Relaxed surfaces of NaMgCa2Co3Si3 (P4/nmm)

Miller indices refer to the conventional cell with roughly a = 3.9 Å, c = 24.7 Å. A slab's termination, or an adsorbate's site, needn't be the most stable one. Unless it was free, the lattice is the bulk crystal's, which may come from another functional.

A (001) slab (4 Ca, 6 Co, 2 Mg, 2 Na and 6 Si atoms), relaxed in r2SCAN+rVV10:
20
Lattice="3.8603 0 0 0 3.8603 0 0 0 37.7023" pbc="T T F"
Na 2.895 2.895 7.49
Mg 0.965 0.965 9.496
Ca 2.895 2.895 11.555
Si 0.965 0.965 12.779
Co 2.895 0.965 13.936
Co 0.965 2.895 13.936
Si 2.895 2.895 15.092
Ca 0.965 0.965 16.397
Si 2.895 2.895 17.699
Co 2.895 0.965 18.851
Co 0.965 2.895 18.851
Si 0.965 0.965 20.003
Ca 2.895 2.895 21.305
Si 0.965 0.965 22.611
Co 2.895 0.965 23.767
Co 0.965 2.895 23.767
Si 2.895 2.895 24.924
Ca 0.965 0.965 26.147
Mg 2.895 2.895 28.206
Na 0.965 0.965 30.213

A (113) slab (16 Ca, 24 Co, 8 Mg, 8 Na and 24 Si atoms), relaxed in r2SCAN+rVV10 with the first 36 atoms held:
80
Lattice="5.4593 0 0 2.7297 26.3424 0 0 0 26.8118" pbc="T T F"
Ca 2.73 1.984 11.135
Mg 2.73 19.527 11.129
Si 2.73 10.87 11.169
Si 5.459 3.158 11.519
Ca 5.459 12.105 11.573
Na 5.459 21.405 11.743
Si 2.73 13.348 11.98
Co 1.365 9.353 12.109
Co 4.094 9.353 12.109
Si 2.73 5.357 12.238
Na 2.73 23.643 12.475
Ca 5.459 6.6 12.644
Si 5.459 15.547 12.699
Si 2.73 7.835 13.048
Ca 2.73 16.721 13.083
Mg 5.459 25.52 13.089
Co 1.365 3.835 13.176
Co 4.094 3.835 13.176
Co 4.094 14.022 13.636
Co 6.824 14.022 13.636
Ca 5.459 1.136 13.729
Mg 5.459 18.679 13.723
Si 5.459 10.021 13.763
Si 2.73 2.309 14.113
Ca 2.73 11.257 14.167
Na 2.73 20.556 14.337
Si 5.459 12.5 14.574
Co 1.365 8.504 14.703
Co 4.094 8.504 14.703
Si 5.459 4.509 14.832
Na 5.459 22.794 15.069
Ca 2.73 5.752 15.239
Si 2.73 14.699 15.293
Si 5.459 6.987 15.643
Ca 5.459 15.873 15.677
Mg 2.73 24.672 15.683
Si 5.459 17.216 7.581
Ca 2.73 18.194 7.634
Co 4.137 15.79 8.606
Co 6.782 15.79 8.606
Mg 5.459 20.146 8.587
Si 5.459 11.685 8.652
Ca 2.73 12.983 8.755
Na 2.73 22.183 8.972
Si 5.459 14.158 9.338
Co 1.336 10.256 9.632
Co 4.124 10.256 9.632
Si 5.459 6.165 9.728
Ca 2.73 7.451 9.82
Na 5.459 24.485 9.754
Si 2.73 16.422 10.154
Si 5.459 8.654 10.407
Ca 5.459 17.526 10.518
Co 1.341 4.729 10.696
Co 4.118 4.729 10.696
Mg 2.73 26.273 10.712
Co 4.104 14.841 11.039
Co 6.814 14.841 11.039
Co 1.375 3.016 15.773
Co 4.085 3.016 15.773
Co 1.388 13.128 16.116
Co 4.071 13.128 16.116
Mg 2.73 17.926 16.1
Ca 2.73 0.331 16.294
Si 2.73 9.202 16.404
Si 5.459 1.435 16.657
Ca 5.459 10.406 16.992
Si 2.73 11.692 17.083
Na 5.459 19.714 17.057
Co 1.394 7.601 17.179
Co 4.065 7.601 17.179
Si 2.73 3.699 17.474
Na 2.73 22.016 17.84
Ca 5.459 4.874 18.057
Co 1.407 2.066 18.205
Co 4.052 2.066 18.205
Si 2.73 6.172 18.16
Mg 5.459 24.053 18.225
Si 2.73 0.641 19.231
Ca 2.73 26.006 19.178

A (101) slab (12 Ca, 18 Co, 6 Mg, 6 Na and 18 Si atoms), relaxed in r2SCAN+rVV10 with the first 24 atoms held:
60
Lattice="3.8603 0 0 0 25.3331 0 0 0 27.4125" pbc="T T F"
Co 2.895 16.493 11.593
Si 2.895 5.343 11.827
Si 0.965 17.638 11.77
Co 0.965 6.488 12.004
Mg 0.965 20.894 12.272
Ca 2.895 8.922 12.379
Co 0.965 11.343 12.752
Si 2.895 12.48 12.928
Na 0.965 25.173 12.932
Si 2.895 15.057 13.325
Ca 0.965 3.828 13.547
Co 0.965 16.198 13.501
Co 2.895 6.193 13.911
Ca 2.895 18.564 13.866
Si 0.965 7.335 14.088
Si 0.965 9.912 14.485
Na 2.895 22.552 14.481
Co 2.895 11.049 14.66
Ca 0.965 13.47 15.033
Mg 2.895 1.498 15.14
Co 2.895 15.904 15.409
Si 2.895 4.754 15.643
Si 0.965 17.049 15.585
Co 0.965 5.899 15.819
Mg 2.895 3.697 6.994
Si 2.895 6.315 7.849
Co 0.965 7.156 8.341
Ca 2.895 9.531 8.406
Na 0.965 1.063 8.614
Si 2.895 13.073 9.019
Co 0.965 11.981 9.113
Si 2.895 15.651 9.391
Ca 0.965 4.613 9.592
Ca 2.895 18.72 9.686
Co 0.965 16.626 9.839
Co 2.895 6.854 10.123
Si 0.965 7.981 10.34
Na 2.895 23.172 10.446
Si 0.965 10.476 10.691
Co 2.895 11.632 10.841
Ca 0.965 14.058 11.151
Mg 2.895 2.154 11.277
Mg 0.965 20.238 16.136
Ca 2.895 8.333 16.261
Co 0.965 10.76 16.572
Si 2.895 11.916 16.721
Na 0.965 24.553 16.966
Si 2.895 14.411 17.072
Co 0.965 15.537 17.29
Co 2.895 5.766 17.574
Ca 0.965 3.672 17.727
Ca 2.895 17.779 17.821
Si 0.965 6.741 18.021
Co 2.895 10.41 18.299
Si 0.965 9.319 18.394
Na 2.895 21.329 18.798
Ca 0.965 12.86 19.006
Co 2.895 15.236 19.071
Si 0.965 16.076 19.563
Mg 0.965 18.694 20.419

A (102) slab (12 Ca, 18 Co, 6 Mg, 6 Na and 18 Si atoms), relaxed in r2SCAN+rVV10:
60
Lattice="3.8603 0 0 0 26.2006 0 0 0 26.0732" pbc="T T F"
Mg 2.895 3.186 7.103
Si 2.895 16.208 7.676
Si 0.965 11.036 7.982
Na 0.965 0.374 8.253
Si 2.895 5.649 8.331
Co 0.965 16.876 8.287
Ca 2.895 19.014 8.454
Co 2.895 11.57 8.622
Co 0.965 6.414 8.942
Ca 0.965 14.018 8.902
Ca 2.895 8.78 9.223
Ca 0.965 3.757 9.813
Na 2.895 23.095 9.796
Co 2.895 16.41 9.978
Co 0.965 11.168 10.291
Si 0.965 17.545 10.369
Co 2.895 5.972 10.635
Si 2.895 12.268 10.682
Mg 2.895 1.046 11.005
Si 0.965 7.056 11.018
Mg 0.965 20.444 11.076
Si 2.895 14.688 11.396
Si 0.965 9.477 11.757
Co 0.965 15.781 11.767
Si 2.895 4.293 12.11
Co 2.895 10.554 12.11
Co 0.965 5.355 12.473
Na 0.965 24.873 12.478
Ca 2.895 18.051 12.577
Ca 0.965 12.861 12.862
Ca 2.895 7.652 13.211
Ca 0.965 2.462 13.496
Co 2.895 15.158 13.6
Na 2.895 21.84 13.595
Co 0.965 9.959 13.964
Si 0.965 16.22 13.963
Co 2.895 4.732 14.306
Si 2.895 11.036 14.316
Si 0.965 5.825 14.677
Mg 2.895 0.069 14.997
Si 2.895 13.457 15.055
Mg 0.965 19.466 15.069
Si 0.965 8.245 15.392
Co 0.965 14.541 15.438
Si 2.895 2.968 15.704
Co 2.895 9.345 15.782
Co 0.965 4.103 16.095
Ca 2.895 16.756 16.26
Na 0.965 23.618 16.277
Ca 0.965 11.733 16.85
Co 2.895 14.099 17.131
Ca 2.895 6.495 17.171
Co 0.965 8.943 17.451
Ca 0.965 1.498 17.62
Si 0.965 14.864 17.742
Co 2.895 3.637 17.786
Na 2.895 20.139 17.82
Si 2.895 9.477 18.091
Si 0.965 4.305 18.397
Mg 0.965 17.327 18.97

A (102) slab (12 Ca, 18 Co, 6 Mg, 6 Na and 18 Si atoms), relaxed in r2SCAN+rVV10 with the first 22 atoms held:
60
Lattice="3.8603 0 0 0 26.2006 0 0 0 27.8204" pbc="T T F"
Ca 0.965 12.882 11.865
Ca 2.895 7.631 12.266
Co 2.895 15.236 12.591
Na 2.895 21.947 12.641
Ca 0.965 2.422 12.68
Si 0.965 16.343 12.933
Co 0.965 9.972 12.988
Si 2.895 11.071 13.327
Co 2.895 4.709 13.385
Si 0.965 5.813 13.725
Mg 0.965 19.491 13.903
Mg 2.895 26.085 13.917
Si 2.895 13.563 14.095
Co 0.965 14.667 14.436
Si 0.965 8.304 14.494
Co 2.895 9.403 14.832
Si 2.895 3.033 14.888
Ca 2.895 16.954 15.141
Co 0.965 4.14 15.229
Na 0.965 23.629 15.179
Ca 0.965 11.744 15.554
Ca 2.895 6.494 15.955
Si 2.895 6.079 7.341
Na 0.965 26.079 7.822
Co 0.965 6.518 8.018
Ca 2.895 8.928 8.415
Ca 0.965 3.901 8.765
Na 2.895 22.902 8.873
Co 0.965 11.145 9.508
Si 2.895 12.236 9.571
Co 2.895 5.966 9.708
Si 0.965 7.022 10.123
Mg 2.895 1.296 10.166
Si 2.895 14.674 10.303
Mg 0.965 20.568 10.534
Si 0.965 9.415 10.832
Co 0.965 15.564 10.893
Ca 2.895 17.687 10.907
Si 2.895 4.224 11.154
Co 2.895 10.538 11.151
Na 0.965 24.839 11.353
Co 0.965 5.295 11.546
Co 2.895 14.072 16.276
Na 2.895 20.751 16.543
Co 0.965 8.84 16.668
Si 0.965 15.144 16.666
Ca 0.965 1.688 16.909
Co 2.895 3.807 16.929
Si 2.895 9.96 16.989
Mg 2.895 24.98 17.314
Si 0.965 4.704 17.514
Mg 0.965 18.022 17.62
Si 2.895 12.344 17.702
Co 0.965 13.402 18.115
Si 0.965 7.143 18.248
Co 2.895 8.23 18.312
Ca 2.895 15.437 19.061
Ca 0.965 10.431 19.409
Co 2.895 12.846 19.807
Si 0.965 13.272 20.487

A (102) slab (20 Ca, 30 Co, 10 Mg, 10 Na and 30 Si atoms), relaxed in r2SCAN+rVV10 with the first 22 atoms held:
100
Lattice="3.8603 0 0 0 26.2006 0 0 0 35.1982" pbc="T T F"
Ca 0.965 11.744 15.554
Ca 2.895 6.494 15.955
Co 2.895 14.098 16.28
Na 2.895 20.81 16.33
Ca 0.965 1.284 16.368
Si 0.965 15.205 16.621
Co 0.965 8.835 16.677
Si 2.895 9.934 17.016
Co 2.895 3.571 17.074
Si 0.965 4.675 17.414
Mg 0.965 18.353 17.592
Mg 2.895 24.947 17.606
Si 2.895 12.425 17.784
Co 0.965 13.529 18.125
Si 0.965 7.167 18.182
Co 2.895 8.266 18.521
Si 2.895 1.895 18.577
Ca 2.895 15.816 18.83
Co 0.965 3.002 18.918
Na 0.965 22.491 18.868
Ca 0.965 10.607 19.243
Ca 2.895 5.356 19.644
Si 2.895 6.12 7.35
Na 0.965 26.155 7.776
Co 0.965 6.556 8.029
Ca 2.895 8.956 8.429
Ca 0.965 3.932 8.732
Na 2.895 22.884 8.848
Co 0.965 11.126 9.513
Si 2.895 12.206 9.547
Co 2.895 5.997 9.712
Mg 2.895 1.321 10.146
Si 0.965 7.049 10.139
Si 2.895 14.652 10.289
Mg 0.965 20.643 10.595
Ca 2.895 17.633 10.768
Si 0.965 9.419 10.865
Co 0.965 15.539 10.89
Si 2.895 4.241 11.127
Co 2.895 10.534 11.168
Na 0.965 24.866 11.287
Co 0.965 5.31 11.539
Ca 0.965 12.875 11.815
Ca 2.895 7.636 12.313
Ca 0.965 2.488 12.646
Co 2.895 15.223 12.586
Na 2.895 22.101 12.827
Si 0.965 16.371 12.915
Co 0.965 9.986 13.025
Si 2.895 11.078 13.336
Co 2.895 4.705 13.362
Mg 0.965 19.261 13.437
Si 0.965 5.797 13.727
Mg 2.895 26.148 13.814
Si 2.895 13.583 14.095
Co 0.965 14.686 14.435
Si 0.965 8.311 14.509
Co 2.895 9.408 14.842
Si 2.895 3.035 14.877
Ca 2.895 16.964 15.121
Co 0.965 4.135 15.229
Na 0.965 23.763 15.208
Co 2.895 12.962 19.974
Na 2.895 19.519 19.982
Ca 0.965 0.135 20.073
Si 0.965 14.062 20.322
Co 0.965 7.69 20.358
Si 2.895 8.79 20.69
Co 2.895 2.412 20.762
Si 0.965 3.514 21.104
Mg 0.965 17.158 21.428
Si 2.895 11.294 21.47
Mg 2.895 24.022 21.703
Co 0.965 12.389 21.839
Si 0.965 6.016 21.861
Co 2.895 7.108 22.17
Si 2.895 0.724 22.279
Na 0.965 21.173 22.305
Co 0.965 1.87 22.61
Ca 2.895 14.606 22.566
Ca 0.965 9.455 22.887
Ca 2.895 4.214 23.381
Co 2.895 11.772 23.659
Co 0.965 6.556 24.03
Na 2.895 18.473 24.015
Si 0.965 12.843 24.076
Co 2.895 1.548 24.306
Si 2.895 7.669 24.331
Ca 0.965 25.648 24.396
Mg 2.895 22.593 24.553
Si 0.965 2.432 24.908
Mg 0.965 15.715 25.032
Si 2.895 10.034 25.061
Co 0.965 11.084 25.488
Si 0.965 4.881 25.649
Co 2.895 5.961 25.682
Ca 2.895 13.128 26.467
Ca 0.965 8.123 26.775
Co 2.895 10.523 27.172
Si 0.965 10.952 27.855

A (100) slab (12 Ca, 18 Co, 6 Mg, 6 Na and 18 Si atoms), relaxed in r2SCAN+rVV10 with the first 20 atoms held:
60
Lattice="3.8603 0 0 0 25.0372 0 0 0 24.6708" pbc="T T F"
Na 2.895 1.177 11.37
Ca 2.895 5.213 11.37
Co 0.965 7.606 11.37
Si 2.895 8.761 11.37
Si 2.895 11.369 11.37
Co 0.965 12.519 11.37
Ca 2.895 14.968 11.37
Co 0.965 17.431 11.37
Si 2.895 18.59 11.37
Mg 2.895 21.885 11.37
Mg 0.965 3.153 13.3
Si 0.965 6.447 13.3
Co 2.895 7.606 13.3
Ca 0.965 10.069 13.3
Co 2.895 12.519 13.3
Si 0.965 13.669 13.3
Si 0.965 16.276 13.3
Co 2.895 17.431 13.3
Ca 0.965 19.825 13.3
Na 0.965 23.86 13.3
Mg 2.895 21.106 6.958
Ca 2.895 5.823 7.115
Si 2.895 18.327 7.329
Na 2.895 1.445 7.4
Si 2.895 8.815 7.401
Si 2.895 11.403 7.414
Ca 2.895 14.993 7.363
Co 0.965 7.789 7.714
Co 0.965 12.466 7.675
Co 0.965 17.388 7.662
Na 0.965 23.481 8.942
Mg 0.965 3.513 9.198
Ca 0.965 19.698 9.317
Si 0.965 6.441 9.439
Ca 0.965 10.102 9.378
Co 2.895 12.539 9.439
Co 2.895 7.629 9.451
Si 0.965 13.703 9.468
Si 0.965 16.223 9.491
Co 2.895 17.376 9.454
Co 0.965 7.661 15.217
Si 2.895 8.814 15.18
Si 2.895 11.334 15.203
Co 0.965 12.498 15.232
Co 0.965 17.408 15.22
Si 2.895 18.597 15.232
Ca 2.895 14.935 15.293
Ca 2.895 5.34 15.353
Mg 2.895 21.525 15.473
Na 2.895 1.556 15.729
Co 2.895 7.649 17.009
Co 2.895 12.572 16.996
Co 2.895 17.249 16.957
Si 0.965 6.71 17.342
Ca 0.965 10.044 17.308
Si 0.965 13.634 17.257
Si 0.965 16.222 17.27
Na 0.965 23.592 17.271
Ca 0.965 19.214 17.556
Mg 0.965 3.932 17.712

A (103) slab (12 Ca, 18 Co, 6 Mg, 6 Na and 18 Si atoms), relaxed in r2SCAN+rVV10 with the first 22 atoms held:
60
Lattice="3.8603 0 0 0 27.5859 0 0 0 25.3731" pbc="T T F"
Si 0.965 16.467 10.856
Si 2.895 3.016 11.014
Si 0.965 8.292 11.328
Na 2.895 22.061 11.316
Co 0.965 4.067 11.5
Si 2.895 13.557 11.636
Co 2.895 9.336 11.811
Co 0.965 14.606 12.121
Ca 0.965 1.085 12.247
Mg 0.965 19.458 12.239
Ca 2.895 6.303 12.534
Ca 0.965 11.56 12.839
Ca 2.895 16.778 13.126
Mg 2.895 25.991 13.134
Co 2.895 3.257 13.252
Co 0.965 8.526 13.562
Si 0.965 4.305 13.737
Co 2.895 13.795 13.873
Si 2.895 9.57 14.045
Na 0.965 23.388 14.057
Si 0.965 14.847 14.359
Si 2.895 1.395 14.517
Si 2.895 5.172 7.455
Si 0.965 10.328 7.79
Na 2.895 23.968 7.82
Si 2.895 15.47 8.051
Co 0.965 5.561 8.168
Co 2.895 10.776 8.491
Ca 0.965 2.898 8.628
Co 0.965 16.026 8.732
Ca 2.895 7.943 8.757
Mg 0.965 21.219 8.865
Ca 0.965 13.163 9.059
Ca 2.895 18.232 9.216
Mg 2.895 0.054 9.639
Co 2.895 4.918 9.788
Co 0.965 10.171 10.1
Si 0.965 5.952 10.308
Co 2.895 15.4 10.371
Si 2.895 11.217 10.62
Na 0.965 25.012 10.584
Si 0.965 6.645 14.753
Na 2.895 20.436 14.79
Co 0.965 2.463 15.002
Si 2.895 11.911 15.065
Co 2.895 7.691 15.274
Co 0.965 12.944 15.585
Mg 0.965 17.808 15.734
Ca 0.965 27.216 16.157
Ca 2.895 4.699 16.314
Mg 2.895 24.229 16.508
Co 2.895 1.836 16.641
Ca 0.965 9.919 16.616
Ca 2.895 14.964 16.745
Co 0.965 7.086 16.882
Co 2.895 12.301 17.205
Si 0.965 2.393 17.322
Si 2.895 7.534 17.583
Na 0.965 21.48 17.553
Si 0.965 12.69 17.918

A (112) slab (16 Ca, 24 Co, 8 Mg, 8 Na and 24 Si atoms), relaxed in r2SCAN+rVV10 with the first 35 atoms held:
80
Lattice="5.4593 0 0 0 25.6255 0 0 0 26.8165" pbc="T T F"
Si 0 9.654 11.306
Co 1.365 15.868 11.264
Co 4.094 15.868 11.264
Na 0 22.44 11.3
Co 1.365 5.687 11.837
Co 4.094 5.687 11.837
Si 2.73 11.901 11.796
Na 2.73 24.741 11.801
Ca 0 13.171 12.072
Mg 0 1.045 12.222
Si 2.73 14.449 12.351
Ca 2.73 3.057 12.661
Si 0 16.709 12.844
Si 0 4.264 12.924
Co 1.365 10.487 12.884
Co 4.094 10.487 12.884
Ca 2.73 17.916 13.107
Si 2.73 6.525 13.417
Mg 0 19.928 13.546
Ca 0 7.802 13.696
Co 1.365 15.287 13.931
Co 4.094 15.287 13.931
Si 2.73 9.072 13.973
Na 2.73 21.858 13.967
Co 1.365 5.105 14.504
Co 4.094 5.105 14.504
Si 0 11.32 14.463
Na 0 24.159 14.468
Ca 2.73 12.589 14.739
Mg 2.73 0.463 14.889
Si 0 13.867 15.018
Ca 0 2.476 15.328
Si 2.73 16.128 15.511
Co 1.365 9.905 15.551
Co 4.094 9.905 15.551
Ca 2.73 18.798 7.46
Si 0 17.843 7.565
Mg 0 20.831 8.286
Na 2.73 22.942 8.403
Co 1.325 16.539 8.738
Co 4.135 16.539 8.738
Na 0 25.371 9.02
Si 0 12.476 9.204
Ca 2.73 13.767 9.187
Co 1.38 6.204 9.359
Co 4.079 6.204 9.359
Si 0 15.005 9.652
Mg 2.73 1.64 9.775
Ca 0 3.792 9.816
Si 2.73 17.346 10.203
Si 2.73 4.756 10.268
Co 1.328 11.153 10.33
Co 4.131 11.153 10.33
Ca 0 18.445 10.466
Mg 2.73 20.438 10.672
Si 0 7.149 10.767
Ca 2.73 8.441 10.762
Si 2.73 3.669 15.61
Ca 0 17.133 16.035
Mg 2.73 19.319 16.018
Si 0 5.922 16.092
Ca 2.73 7.223 16.296
Co 1.414 14.611 16.485
Co 4.045 14.611 16.485
Si 0 8.459 16.611
Na 0 21.223 16.761
Co 1.357 4.511 17.197
Co 4.102 4.511 17.197
Si 2.73 10.747 17.183
Na 2.73 23.694 17.338
Mg 0 0.139 17.567
Ca 0 11.976 17.624
Si 2.73 13.273 17.612
Co 1.397 9.215 18.09
Co 4.062 9.215 18.09
Si 0 3.08 18.227
Ca 2.73 2.161 18.362
Si 2.73 5.477 18.662
Ca 0 6.605 19.133
Si 2.73 7.846 19.188

A (112) slab (16 Ca, 24 Co, 8 Mg, 8 Na and 24 Si atoms), relaxed in r2SCAN+rVV10 with the first 32 atoms held:
80
Lattice="5.4593 0 0 0 25.6255 0 0 0 25.7681" pbc="T T F"
Mg 2.73 20.51 10.879
Ca 2.73 8.384 11.029
Si 0 9.654 11.306
Co 1.365 15.868 11.264
Co 4.094 15.868 11.264
Na 0 22.44 11.3
Co 1.365 5.687 11.837
Co 4.094 5.687 11.837
Si 2.73 11.901 11.796
Na 2.73 24.741 11.801
Ca 0 13.171 12.072
Mg 0 1.045 12.222
Si 2.73 14.449 12.351
Ca 2.73 3.057 12.661
Si 0 16.709 12.844
Si 0 4.264 12.924
Co 1.365 10.487 12.884
Co 4.094 10.487 12.884
Ca 2.73 17.916 13.107
Si 2.73 6.525 13.417
Mg 0 19.928 13.546
Ca 0 7.802 13.696
Co 1.365 15.287 13.931
Co 4.094 15.287 13.931
Si 2.73 9.072 13.973
Na 2.73 21.858 13.967
Co 1.365 5.105 14.504
Co 4.094 5.105 14.504
Si 0 11.32 14.463
Na 0 24.159 14.468
Ca 2.73 12.589 14.739
Mg 2.73 0.463 14.889
Ca 2.73 18.872 7.535
Si 0 17.892 7.576
Co 1.336 11.569 7.746
Co 4.124 11.569 7.746
Si 2.73 7.676 8.154
Ca 0 8.96 8.184
Mg 0 20.887 8.304
Na 2.73 22.949 8.473
Si 2.73 10.141 8.634
Co 1.326 16.583 8.738
Co 4.133 16.583 8.738
Na 0 25.335 9.008
Ca 2.73 13.832 9.117
Si 0 12.537 9.166
Co 1.386 6.368 9.285
Co 4.073 6.368 9.285
Si 0 15.057 9.655
Mg 2.73 1.611 9.755
Ca 0 3.81 9.785
Si 2.73 4.876 10.22
Co 1.367 11.064 10.216
Co 4.093 11.064 10.216
Si 2.73 17.358 10.222
Ca 0 18.475 10.482
Si 0 7.14 10.776
Si 0 13.846 15.014
Ca 0 2.504 15.293
Si 2.73 3.614 15.539
Co 1.366 9.893 15.571
Co 4.093 9.893 15.571
Si 2.73 16.064 15.565
Ca 0 17.062 16.046
Mg 2.73 19.293 16.03
Si 0 5.952 16.127
Si 0 8.465 16.54
Co 1.412 14.555 16.509
Co 4.047 14.555 16.509
Ca 2.73 7.198 16.595
Na 0 21.232 16.749
Co 1.334 4.414 17.023
Co 4.125 4.414 17.023
Si 2.73 10.823 17.068
Na 2.73 23.652 17.297
Mg 0 0.085 17.464
Ca 0 11.955 17.526
Si 2.73 13.188 17.627
Ca 2.73 2.114 18.222
Si 0 3.118 18.193

A (112) slab (16 Ca, 24 Co, 8 Mg, 8 Na and 24 Si atoms), relaxed in r2SCAN+rVV10 with the first 30 atoms held:
80
Lattice="5.4593 0 0 0 25.6255 0 0 0 25.198" pbc="T T F"
Mg 0 1.045 10.604
Si 2.73 14.449 10.732
Ca 2.73 3.057 11.042
Si 0 16.709 11.225
Si 0 4.264 11.306
Co 1.365 10.487 11.265
Co 4.094 10.487 11.265
Ca 2.73 17.916 11.488
Si 2.73 6.525 11.798
Mg 0 19.928 11.927
Ca 0 7.802 12.077
Co 1.365 15.287 12.312
Co 4.094 15.287 12.312
Na 2.73 21.858 12.348
Si 2.73 9.072 12.354
Si 0 11.32 12.844
Na 0 24.159 12.85
Co 1.365 5.105 12.886
Co 4.094 5.105 12.886
Ca 2.73 12.589 13.121
Mg 2.73 0.463 13.271
Si 0 13.867 13.399
Ca 0 2.476 13.709
Co 1.365 9.905 13.932
Co 4.094 9.905 13.932
Si 2.73 16.128 13.892
Si 2.73 3.682 13.973
Ca 0 17.334 14.155
Si 0 5.943 14.465
Mg 2.73 19.347 14.594
Na 0 25.484 7.407
Si 0 12.558 7.618
Ca 2.73 13.797 7.681
Co 1.404 6.225 7.752
Co 4.056 6.225 7.752
Mg 2.73 1.739 8.14
Ca 0 3.827 8.188
Si 0 14.917 8.163
Ca 0 18.214 8.46
Si 2.73 17.292 8.586
Si 2.73 4.754 8.662
Co 1.337 11.194 8.713
Co 4.122 11.194 8.713
Si 0 7.159 9.146
Ca 2.73 8.482 9.163
Mg 2.73 20.246 9.232
Na 0 22.274 9.495
Si 0 9.686 9.642
Co 1.374 15.872 9.632
Co 4.086 15.872 9.632
Na 2.73 24.659 10.093
Co 1.366 5.694 10.227
Co 4.093 5.694 10.227
Si 2.73 11.933 10.206
Ca 0 13.163 10.52
Ca 2.73 7.229 14.678
Si 0 8.458 14.992
Co 1.364 14.697 14.971
Co 4.096 14.697 14.971
Na 0 21.358 15.105
Co 1.356 4.52 15.566
Co 4.103 4.52 15.566
Si 2.73 10.706 15.556
Na 2.73 23.743 15.703
Mg 0 0.146 15.966
Ca 0 11.91 16.034
Si 2.73 13.233 16.052
Co 1.393 9.198 16.485
Co 4.067 9.198 16.485
Si 0 15.638 16.536
Si 0 3.1 16.612
Ca 2.73 2.177 16.738
Si 2.73 5.474 17.035
Ca 2.73 16.565 17.01
Mg 0 18.653 17.058
Co 1.326 14.166 17.446
Co 4.133 14.166 17.446
Ca 0 6.595 17.517
Si 2.73 7.834 17.58
Na 2.73 20.533 17.791

A (111) slab (16 Ca, 24 Co, 8 Mg, 8 Na and 24 Si atoms), relaxed in r2SCAN+rVV10 with the first 33 atoms held:
80
Lattice="5.4593 0 0 2.7297 25.1856 0 0 0 26.574" pbc="T T F"
Mg 5.459 21.016 11.114
Na 2.73 22.98 11.328
Co 1.365 11.557 11.456
Co 4.094 11.557 11.456
Na 2.73 0.135 11.583
Mg 5.459 2.099 11.797
Ca 2.73 4.146 12.021
Co 4.094 16.441 11.988
Co 6.824 16.441 11.988
Si 5.459 5.374 12.155
Si 2.73 7.674 12.405
Ca 5.459 8.974 12.547
Si 2.73 10.266 12.688
Si 5.459 12.553 12.937
Ca 2.73 13.845 13.078
Si 5.459 15.145 13.22
Si 2.73 17.445 13.471
Co 1.365 6.378 13.637
Co 4.094 6.378 13.637
Ca 5.459 18.673 13.604
Mg 2.73 20.72 13.828
Na 5.459 22.684 14.042
Co 1.365 11.261 14.169
Co 4.094 11.261 14.169
Na 2.73 25.025 14.297
Mg 2.73 1.803 14.511
Ca 5.459 3.85 14.734
Co 4.094 16.145 14.702
Co 6.824 16.145 14.702
Si 2.73 5.078 14.868
Si 5.459 7.378 15.119
Ca 2.73 8.678 15.261
Si 5.459 9.97 15.401
Si 5.459 13.227 7.626
Ca 2.73 14.472 7.555
Si 5.459 15.648 7.898
Ca 5.459 18.97 7.852
Si 2.73 18.094 8.121
Na 5.459 23.151 8.427
Mg 2.73 21.039 8.479
Na 5.459 0.587 8.707
Co 1.341 11.978 8.848
Co 4.119 11.978 8.848
Ca 5.459 4.776 9.081
Mg 2.73 2.632 9.164
Co 4.088 16.754 9.261
Co 6.831 16.754 9.261
Si 2.73 5.636 9.474
Ca 2.73 9.287 9.609
Si 5.459 8.03 9.809
Si 5.459 10.557 9.913
Si 2.73 12.885 10.251
Ca 5.459 14.146 10.432
Si 2.73 15.459 10.5
Si 5.459 17.761 10.746
Co 1.371 6.684 10.901
Co 4.089 6.684 10.901
Ca 2.73 18.955 10.974
Si 2.73 12.254 15.682
Si 2.73 14.808 15.928
Ca 5.459 13.528 16.038
Si 5.459 17.245 16.159
Co 1.366 6.095 16.345
Co 4.093 6.095 16.345
Mg 5.459 20.38 16.329
Ca 2.73 18.24 16.514
Co 1.39 10.877 16.79
Co 4.07 10.877 16.79
Na 2.73 22.332 16.886
Mg 5.459 1.611 17.043
Co 4.12 15.893 17.22
Co 6.798 15.893 17.22
Na 5.459 24.774 17.154
Si 5.459 4.71 17.533
Ca 2.73 3.681 17.695
Si 2.73 7.167 17.841
Si 2.73 9.685 18.045
Ca 5.459 8.423 18.14
Co 1.306 5.846 18.857
Co 4.154 5.846 18.857
